Relaxed structures: P4/n SrBr2(100) on Fd-3m Ge(111)

1 cell of SrBr2(100) on 6 of Ge(111), with [001] along [1-21]; the film is strained by +3.5% and −2.2% in the plane and −0.4% along its normal. The learned potential PET-MAD placed the film on the substrate, for up to three pairs of terminations. DFT then relaxed up to 6 Å on each side of the interface, with the rest of the substrate held and the rest of the film rigid, and the same atoms of each slab alone.

The interface (40 Br, 84 Ge, 6 H and 20 Sr atoms), relaxed in r2SCAN+rVV10:
150
Lattice="0 6.9296 0 -12.0024 0 0 0 0 60.48" pbc="T T F"
H -9.992 1.156 7.017
H -5.991 1.156 7.017
H -1.99 1.156 7.017
H -11.992 4.621 7.017
H -7.991 4.621 7.017
H -3.99 4.621 7.017
Ge -9.993 1.157 8.559
Ge -5.992 1.157 8.559
Ge -1.992 1.157 8.559
Ge -11.994 4.622 8.559
Ge -7.993 4.622 8.559
Ge -3.992 4.622 8.559
Ge -11.994 2.312 9.338
Ge -7.994 2.312 9.338
Ge -3.993 2.312 9.338
Ge -9.994 5.776 9.338
Ge -5.993 5.776 9.338
Ge -1.992 5.776 9.338
Ge -11.995 2.311 11.783
Ge -7.994 2.311 11.783
Ge -3.993 2.311 11.783
Ge -9.994 5.775 11.783
Ge -5.994 5.775 11.783
Ge -1.993 5.775 11.783
Ge -11.995 0.001 12.605
Ge -7.995 0.001 12.605
Ge -3.994 0.001 12.605
Ge -9.995 3.465 12.605
Ge -5.994 3.465 12.605
Ge -1.994 3.465 12.605
Ge -8.002 0 15.054
Ge -4.001 0 15.054
Ge 0 0 15.054
Ge -10.002 3.465 15.054
Ge -6.001 3.465 15.054
Ge -2 3.465 15.054
Ge -10.002 1.155 15.871
Ge -6.001 1.155 15.871
Ge -2 1.155 15.871
Ge -8.002 4.62 15.871
Ge -4.001 4.62 15.871
Ge 0 4.62 15.871
Ge -10.002 1.155 18.321
Ge -6.001 1.155 18.321
Ge -2 1.155 18.321
Ge -8.002 4.62 18.321
Ge -4.001 4.62 18.321
Ge 0 4.62 18.321
Ge -8.002 2.31 19.137
Ge -4.001 2.31 19.137
Ge 0 2.31 19.137
Ge -10.002 5.775 19.137
Ge -6.001 5.775 19.137
Ge -2 5.775 19.137
Ge -8.002 2.31 21.587
Ge -4.001 2.31 21.587
Ge 0 2.31 21.587
Ge -10.002 5.775 21.587
Ge -6.001 5.775 21.587
Ge -2 5.775 21.587
Ge -8.002 0 22.404
Ge -4.001 0 22.404
Ge 0 0 22.404
Ge -10.002 3.465 22.404
Ge -6.001 3.465 22.404
Ge -2 3.465 22.404
Ge -5.969 3.464 24.843
Ge -7.965 6.907 24.848
Ge -2.029 3.446 24.857
Ge -9.975 3.461 24.865
Ge -3.981 6.895 24.865
Ge -0.01 6.922 24.857
Ge -9.99 1.123 25.62
Ge -5.972 1.15 25.629
Ge -0.01 4.583 25.607
Ge -1.982 1.15 25.721
Ge -7.963 4.601 25.697
Ge -3.996 4.598 25.739
Ge -5.835 1.028 28.052
Ge -10.01 1.103 28.111
Ge -0.176 4.627 28.083
Ge -4.022 4.563 28.189
Ge -7.8 4.663 28.179
Ge -2.187 1.045 28.251
Ge -7.89 2.238 28.621
Ge -0.102 2.234 28.559
Ge -10.004 5.621 28.674
Ge -4.072 2.316 29.233
Ge -2.096 5.708 29.222
Ge -5.885 5.798 29.262
Br -7.926 1.909 31.113
Br -10.165 5.561 31.182
Sr -5.146 0.763 31.923
Sr -1.044 4.469 31.946
Br -11.546 1.927 32.445
Br -6.389 5.069 32.816
Br -3.128 2.699 33.355
Sr -8.994 3.616 33.536
Br -2.938 6.187 33.506
Br -6.607 1.81 34.545
Br -11.5 5.283 34.58
Sr -1.053 1.047 35.145
Sr -4.848 4.359 35.367
Br -10.121 1.884 35.897
Br -7.998 5.142 36.059
Br -4.191 0.078 36.844
Br -2 3.415 36.874
Sr -7.264 0.934 37.417
Sr -11.024 4.375 37.574
Br -0.525 0.081 38.193
Br -5.548 3.403 38.265
Sr -3.054 1.68 39.273
Br -9.057 2.674 39.273
Br -9.057 6.137 39.279
Br -0.557 3.402 40.285
Br -5.581 0.082 40.357
Sr -7.107 4.374 40.98
Sr -10.844 0.937 41.14
Br -1.918 0.086 41.706
Br -4.108 3.42 41.672
Br -10.206 5.218 42.621
Br -8.014 1.886 42.651
Sr -1.281 4.367 43.185
Sr -5.016 0.937 43.346
Br -11.566 1.903 44.041
Br -6.541 5.227 43.966
Br -3.066 6.1 45.048
Br -3.067 2.633 45.055
Sr -9.066 3.623 45.051
Br -6.576 1.906 46.062
Br -11.599 5.22 46.132
Sr -1.097 0.929 46.751
Sr -4.861 4.376 46.909
Br -10.122 1.89 47.45
Br -7.933 5.234 47.478
Br -4.251 0.04 48.459
Br -2.039 3.344 48.461
Sr -7.297 0.876 48.984
Sr -11.1 4.271 49.146
Br -0.683 6.91 49.646
Br -5.529 3.345 49.658
Br -9.226 5.979 50.958
Sr -3.184 1.747 51.134
Br -8.973 2.546 51.067
Br -5.912 0.295 51.779
Br -0.507 3.523 51.784
Sr -6.735 4.412 52.109
Sr -11.346 0.843 52.176
Br -1.875 0.149 53.349
Br -4.345 3.463 53.376

The strained slab of P4/n SrBr2(100) alone (40 Br and 20 Sr atoms), relaxed in r2SCAN+rVV10:
60
Lattice="0 6.9296 0 -12.0024 0 0 0 0 35.84" pbc="T T F"
Br -7.669 1.81 6.704
Br -10.151 5.114 6.733
Sr -0.682 4.422 7.91
Sr -5.287 0.853 7.973
Br -11.522 1.74 8.299
Br -6.117 4.974 8.307
Sr -8.842 3.517 8.95
Br -3.055 2.72 9.017
Br -2.792 6.221 9.124
Br -6.497 1.92 10.428
Br -11.34 5.279 10.437
Sr -0.92 0.995 10.938
Sr -4.736 4.396 11.099
Br -9.986 1.915 11.626
Br -7.781 5.223 11.627
Br -4.096 0.034 12.604
Br -1.906 3.372 12.635
Sr -7.169 0.89 13.177
Sr -10.93 4.332 13.334
Br -0.431 0.038 13.954
Br -5.453 3.36 14.025
Sr -2.959 1.637 15.034
Br -8.962 2.631 15.033
Br -8.962 6.093 15.039
Br -0.463 3.359 16.046
Br -5.486 0.039 16.117
Sr -7.012 4.33 16.74
Sr -10.749 0.893 16.9
Br -4.014 3.376 17.432
Br -1.824 0.042 17.466
Br -7.919 1.842 18.411
Br -10.111 5.175 18.381
Sr -1.187 4.323 18.945
Sr -4.922 0.894 19.106
Br -6.447 5.184 19.726
Br -11.472 1.859 19.801
Br -2.973 2.59 20.816
Sr -8.972 3.579 20.812
Br -2.972 6.056 20.808
Br -6.482 1.862 21.822
Br -11.504 5.176 21.892
Sr -1.003 0.886 22.512
Sr -4.766 4.333 22.669
Br -10.028 1.847 23.21
Br -7.839 5.191 23.238
Br -1.945 3.301 24.221
Br -4.157 6.926 24.22
Sr -7.202 0.832 24.744
Sr -11.005 4.228 24.906
Br -5.435 3.302 25.418
Br -0.589 6.867 25.406
Br -9.132 5.935 26.718
Br -8.879 2.503 26.827
Sr -3.09 1.704 26.894
Br -5.818 0.251 27.54
Br -0.413 3.479 27.545
Sr -11.252 0.799 27.936
Sr -6.641 4.368 27.87
Br -1.78 0.106 29.109
Br -4.251 3.419 29.137

The interface (40 Br, 84 Ge, 6 H and 20 Sr atoms), relaxed in r2SCAN+rVV10:
150
Lattice="0 6.9296 0 -12.0024 0 0 0 0 61.44" pbc="T T F"
H -9.992 1.156 6.972
H -5.991 1.156 6.972
H -1.99 1.156 6.972
H -11.992 4.621 6.972
H -7.991 4.621 6.972
H -3.99 4.621 6.972
Ge -9.993 1.157 8.514
Ge -5.992 1.157 8.514
Ge -1.992 1.157 8.514
Ge -11.994 4.622 8.514
Ge -7.993 4.622 8.514
Ge -3.992 4.622 8.514
Ge -11.994 2.312 9.293
Ge -7.994 2.312 9.293
Ge -3.993 2.312 9.293
Ge -9.994 5.776 9.293
Ge -5.993 5.776 9.293
Ge -1.992 5.776 9.293
Ge -11.995 2.311 11.738
Ge -7.994 2.311 11.738
Ge -3.993 2.311 11.738
Ge -9.994 5.775 11.738
Ge -5.994 5.775 11.738
Ge -1.993 5.775 11.738
Ge -11.995 0.001 12.56
Ge -7.995 0.001 12.56
Ge -3.994 0.001 12.56
Ge -9.995 3.465 12.56
Ge -5.994 3.465 12.56
Ge -1.994 3.465 12.56
Ge -8.002 0 15.009
Ge -4.001 0 15.009
Ge 0 0 15.009
Ge -10.002 3.465 15.009
Ge -6.001 3.465 15.009
Ge -2 3.465 15.009
Ge -10.002 1.155 15.826
Ge -6.001 1.155 15.826
Ge -2 1.155 15.826
Ge -8.002 4.62 15.826
Ge -4.001 4.62 15.826
Ge 0 4.62 15.826
Ge -10.002 1.155 18.276
Ge -6.001 1.155 18.276
Ge -2 1.155 18.276
Ge -8.002 4.62 18.276
Ge -4.001 4.62 18.276
Ge 0 4.62 18.276
Ge -8.002 2.31 19.093
Ge -4.001 2.31 19.093
Ge 0 2.31 19.093
Ge -10.002 5.775 19.093
Ge -6.001 5.775 19.093
Ge -2 5.775 19.093
Ge -8.002 2.31 21.543
Ge -4.001 2.31 21.543
Ge 0 2.31 21.543
Ge -10.002 5.775 21.543
Ge -6.001 5.775 21.543
Ge -2 5.775 21.543
Ge -8.002 0 22.359
Ge -4.001 0 22.359
Ge 0 0 22.359
Ge -10.002 3.465 22.359
Ge -6.001 3.465 22.359
Ge -2 3.465 22.359
Ge -8.014 0.01 24.787
Ge -6.008 3.444 24.802
Ge -1.96 3.442 24.844
Ge -10.005 3.46 24.803
Ge -11.996 6.889 24.827
Ge -3.959 6.92 24.816
Ge -10.021 1.145 25.613
Ge -5.971 1.112 25.59
Ge -8.002 4.638 25.564
Ge -3.997 4.582 25.565
Ge -1.978 1.135 25.709
Ge -11.972 4.591 25.731
Ge -4.102 4.609 28.038
Ge -7.98 4.743 27.981
Ge -10.1 1.044 28.056
Ge -5.988 0.959 28.083
Ge -11.803 4.469 28.228
Ge -1.804 1.13 28.272
Ge -8.025 2.319 28.378
Ge -3.961 2.216 28.511
Ge -1.942 5.593 28.698
Ge -6.041 5.67 29.206
Ge -9.896 5.768 29.17
Ge -11.854 2.239 29.371
Br -7.947 2.619 30.809
Br -2.28 5.119 31.204
Sr -5.197 3.873 31.872
Sr -9.186 0.13 32.1
Br -3.578 1.43 32.51
Br -10.514 4.473 32.836
Sr -1.132 3.105 33.55
Br -7.015 5.521 33.593
Br -7.159 2.003 33.825
Br -10.789 1.223 34.539
Br -3.591 4.687 34.653
Sr -5.067 0.419 35.3
Sr -8.968 3.794 35.485
Br -2.17 1.34 35.996
Br -0.067 4.58 36.136
Br -6.066 2.843 36.993
Br -8.257 6.435 36.962
Sr -11.33 0.361 37.535
Sr -3.088 3.803 37.692
Br -4.592 6.439 38.312
Br -9.614 2.831 38.383
Sr -7.12 1.108 39.392
Br -1.121 2.102 39.391
Br -1.121 5.564 39.397
Br -4.624 2.83 40.403
Br -9.647 6.439 40.475
Sr -11.173 3.801 41.098
Sr -2.908 0.365 41.258
Br -8.175 2.847 41.79
Br -5.985 6.443 41.824
Br -2.27 4.646 42.739
Br -0.078 1.313 42.769
Sr -5.348 3.794 43.303
Sr -9.082 0.365 43.464
Br -10.608 4.655 44.084
Br -3.63 1.33 44.159
Br -7.134 2.061 45.173
Sr -1.13 3.051 45.17
Br -7.132 5.528 45.166
Br -10.643 1.333 46.18
Br -3.663 4.648 46.25
Sr -5.164 0.357 46.87
Sr -8.927 3.804 47.027
Br -2.186 1.318 47.568
Br -12 4.662 47.596
Br -6.159 2.832 48.501
Br -8.272 6.438 48.513
Sr -11.288 0.292 49.127
Sr -3.225 3.813 49.227
Br -4.614 6.509 49.798
Br -9.497 2.84 50.095
Br -1.083 2.157 50.713
Sr -7.043 0.971 51.01
Br -1.387 5.609 51.196
Br -4.73 3.104 51.814
Br -9.84 6.521 51.959
Sr -11.314 3.834 52.4
Sr -3.068 0.826 52.71
Br -5.757 6.811 53.525
Br -0.929 2.289 54.385

The strained slab of P4/n SrBr2(100) alone (40 Br and 20 Sr atoms), relaxed in r2SCAN+rVV10:
60
Lattice="0 6.9296 0 -12.0024 0 0 0 0 38.4" pbc="T T F"
Br -7.215 1.766 7.103
Br -2.423 4.266 8.002
Sr -5.129 3.291 8.765
Sr -8.892 0.284 9.079
Br -10.355 4.524 9.52
Br -3.461 1.01 9.677
Br -6.799 5.441 10.29
Sr -1.159 3.133 10.48
Br -7.108 1.974 10.761
Br -10.704 1.269 11.391
Br -3.586 4.533 11.692
Sr -4.982 0.306 12.257
Sr -8.916 3.824 12.353
Br -2.046 1.283 12.988
Br -11.927 4.61 12.966
Br -6.015 2.799 13.915
Br -8.206 6.391 13.885
Sr -11.278 0.317 14.457
Sr -3.037 3.759 14.614
Br -4.54 6.395 15.234
Br -9.562 2.787 15.305
Sr -7.069 1.064 16.314
Br -1.069 2.058 16.313
Br -1.069 5.52 16.32
Br -4.572 2.786 17.326
Br -9.596 6.395 17.397
Sr -11.121 3.757 18.02
Sr -2.856 0.321 18.181
Br -8.123 2.803 18.712
Br -5.933 6.399 18.746
Br -0.026 1.269 19.691
Br -2.218 4.601 19.661
Sr -5.296 3.75 20.226
Sr -9.031 0.321 20.387
Br -10.556 4.611 21.007
Br -3.578 1.286 21.081
Br -7.082 2.017 22.096
Sr -1.078 3.007 22.092
Br -7.081 5.483 22.088
Br -10.591 1.289 23.102
Br -3.611 4.603 23.172
Sr -5.112 0.313 23.792
Sr -8.875 3.76 23.949
Br -2.135 1.274 24.491
Br -11.948 4.618 24.518
Br -6.107 2.787 25.423
Br -8.22 6.393 25.436
Sr -11.236 0.248 26.049
Sr -3.173 3.769 26.149
Br -4.562 6.465 26.721
Br -9.446 2.795 27.017
Br -1.032 2.113 27.635
Sr -6.991 0.927 27.933
Br -1.335 5.565 28.118
Br -4.679 3.06 28.736
Br -9.788 6.476 28.881
Sr -11.262 3.79 29.322
Sr -3.016 0.781 29.633
Br -5.705 6.767 30.448
Br -0.877 2.245 31.308

The interface (40 Br, 84 Ge, 6 H and 20 Sr atoms), relaxed in r2SCAN+rVV10:
150
Lattice="0 6.9296 0 -12.0024 0 0 0 0 60.48" pbc="T T F"
H -9.992 1.156 6.507
H -5.991 1.156 6.507
H -1.99 1.156 6.507
H -11.992 4.621 6.507
H -7.991 4.621 6.507
H -3.99 4.621 6.507
Ge -9.993 1.157 8.049
Ge -5.992 1.157 8.049
Ge -1.992 1.157 8.049
Ge -11.994 4.622 8.049
Ge -7.993 4.622 8.049
Ge -3.992 4.622 8.049
Ge -11.994 2.312 8.828
Ge -7.994 2.312 8.828
Ge -3.993 2.312 8.828
Ge -9.994 5.776 8.828
Ge -5.993 5.776 8.828
Ge -1.992 5.776 8.828
Ge -11.995 2.311 11.273
Ge -7.994 2.311 11.273
Ge -3.993 2.311 11.273
Ge -9.994 5.775 11.273
Ge -5.994 5.775 11.273
Ge -1.993 5.775 11.273
Ge -11.995 0.001 12.095
Ge -7.995 0.001 12.095
Ge -3.994 0.001 12.095
Ge -9.995 3.465 12.095
Ge -5.994 3.465 12.095
Ge -1.994 3.465 12.095
Ge -8.002 0 14.544
Ge -4.001 0 14.544
Ge 0 0 14.544
Ge -10.002 3.465 14.544
Ge -6.001 3.465 14.544
Ge -2 3.465 14.544
Ge -10.002 1.155 15.361
Ge -6.001 1.155 15.361
Ge -2 1.155 15.361
Ge -8.002 4.62 15.361
Ge -4.001 4.62 15.361
Ge 0 4.62 15.361
Ge -10.002 1.155 17.811
Ge -6.001 1.155 17.811
Ge -2 1.155 17.811
Ge -8.002 4.62 17.811
Ge -4.001 4.62 17.811
Ge 0 4.62 17.811
Ge -8.002 2.31 18.627
Ge -4.001 2.31 18.627
Ge 0 2.31 18.627
Ge -10.002 5.775 18.627
Ge -6.001 5.775 18.627
Ge -2 5.775 18.627
Ge -8.002 2.31 21.077
Ge -4.001 2.31 21.077
Ge 0 2.31 21.077
Ge -10.002 5.775 21.077
Ge -6.001 5.775 21.077
Ge -2 5.775 21.077
Ge -8.002 0 21.894
Ge -4.001 0 21.894
Ge 0 0 21.894
Ge -10.002 3.465 21.894
Ge -6.001 3.465 21.894
Ge -2 3.465 21.894
Ge -0.013 0.005 24.323
Ge -10.016 3.477 24.339
Ge -1.993 3.452 24.338
Ge -3.987 6.924 24.347
Ge -7.972 0.005 24.351
Ge -5.981 3.469 24.375
Ge -9.985 1.15 25.103
Ge -8.01 4.61 25.144
Ge -0.01 4.638 25.143
Ge -2.001 1.136 25.183
Ge -5.987 1.152 25.227
Ge -3.968 4.621 25.183
Ge -10 1.008 27.583
Ge -2.06 1.027 27.635
Ge -3.783 4.524 27.628
Ge -8.113 4.671 27.638
Ge -0.004 4.767 27.576
Ge -5.832 1.167 27.792
Ge -7.989 2.278 28.037
Ge -0.02 2.349 28.001
Ge -5.91 5.625 28.191
Ge -3.855 2.308 28.728
Ge -10.059 5.749 28.755
Ge -1.937 5.742 28.809
Br -0.065 2.534 30.476
Br -5.926 4.936 30.676
Sr -3.154 3.371 31.639
Sr -11.351 6.687 31.654
Br -9.491 4.448 32.447
Br -4.515 0.833 32.559
Br -1.246 5.083 33.304
Sr -7.023 6.107 33.417
Br -1.026 1.622 33.521
Br -9.512 0.877 34.223
Br -4.676 4.361 34.324
Sr -11.1 3.516 35.017
Sr -2.98 0.004 35.2
Br -8.152 4.426 35.811
Br -6.058 0.78 35.89
Br -2.251 2.651 36.682
Br -0.06 5.989 36.712
Sr -5.324 3.507 37.254
Sr -9.084 0.019 37.411
Br -10.588 2.655 38.031
Br -3.608 5.976 38.102
Br -7.117 1.781 39.116
Sr -1.114 4.254 39.111
Br -7.117 5.248 39.11
Br -10.62 5.976 40.123
Br -3.641 2.656 40.194
Sr -5.167 0.018 40.817
Sr -8.904 3.51 40.977
Br -11.981 2.659 41.543
Br -2.168 5.993 41.509
Br -8.266 0.862 42.458
Br -6.074 4.459 42.488
Sr -11.344 0.011 43.023
Sr -3.076 3.511 43.183
Br -4.601 0.871 43.804
Br -9.626 4.476 43.878
Br -1.126 1.744 44.885
Br -1.127 5.207 44.893
Sr -7.126 6.197 44.889
Br -4.636 4.479 45.899
Br -9.659 0.864 45.969
Sr -11.16 3.503 46.589
Sr -2.921 0.02 46.746
Br -5.993 0.878 47.315
Br -8.182 4.463 47.288
Br -2.198 2.734 48.201
Br -0.097 5.963 48.294
Sr -5.284 3.525 48.787
Sr -9.217 6.77 49.052
Br -3.686 6.115 49.571
Br -10.804 2.497 49.812
Br -7.216 1.687 50.353
Sr -1.352 4.515 50.785
Br -7.027 5.187 50.935
Br -3.872 2.901 51.531
Br -10.617 5.726 51.815
Sr -8.906 3.231 52.187
Sr -5.059 0.284 52.264
Br -2.429 6.137 53.125
Br -7.251 1.565 54.032

The strained slab of P4/n SrBr2(100) alone (40 Br and 20 Sr atoms), relaxed in r2SCAN+rVV10:
60
Lattice="0 6.9296 0 -12.0024 0 0 0 0 38.4" pbc="T T F"
Br -0.93 2.091 7.169
Br -5.752 4.443 8.094
Sr -3.104 3.373 8.942
Sr -11.264 0.427 8.996
Br -9.56 4.85 9.39
Br -4.309 0.755 9.671
Br -1.151 5.409 10.274
Sr -6.817 6.057 10.433
Br -0.951 1.968 10.842
Br -9.366 1.154 11.391
Br -4.478 4.467 11.639
Sr -10.961 3.823 12.141
Sr -2.889 0.137 12.411
Br -8.075 4.617 12.911
Br -5.966 0.918 13.007
Br -2.181 2.785 13.883
Br -11.992 6.123 13.913
Sr -5.254 3.642 14.456
Sr -9.014 0.154 14.613
Br -10.518 2.789 15.232
Br -3.538 6.111 15.303
Br -7.047 1.915 16.318
Sr -1.044 4.388 16.312
Br -7.047 5.382 16.312
Br -10.55 6.11 17.324
Br -3.571 2.79 17.395
Sr -5.097 0.152 18.018
Sr -8.834 3.645 18.179
Br -11.911 2.793 18.744
Br -2.098 6.128 18.711
Br -8.196 0.996 19.659
Br -6.004 4.594 19.689
Sr -11.274 0.145 20.224
Sr -3.006 3.645 20.385
Br -4.531 1.005 21.005
Br -9.556 4.61 21.08
Br -1.056 1.878 22.087
Br -1.058 5.341 22.094
Sr -7.056 6.331 22.09
Br -4.566 4.614 23.101
Br -9.589 0.998 23.171
Sr -11.09 3.637 23.79
Sr -2.851 0.154 23.948
Br -5.923 1.012 24.517
Br -8.113 4.598 24.489
Br -2.128 2.869 25.402
Br -0.027 6.097 25.495
Sr -5.214 3.659 25.988
Sr -9.147 6.904 26.253
Br -3.616 6.25 26.772
Br -10.734 2.632 27.014
Br -7.146 1.821 27.554
Sr -1.282 4.65 27.986
Br -6.957 5.321 28.137
Br -3.802 3.035 28.733
Br -10.547 5.86 29.017
Sr -8.836 3.366 29.388
Sr -4.989 0.419 29.466
Br -2.36 6.271 30.326
Br -7.181 1.7 31.234
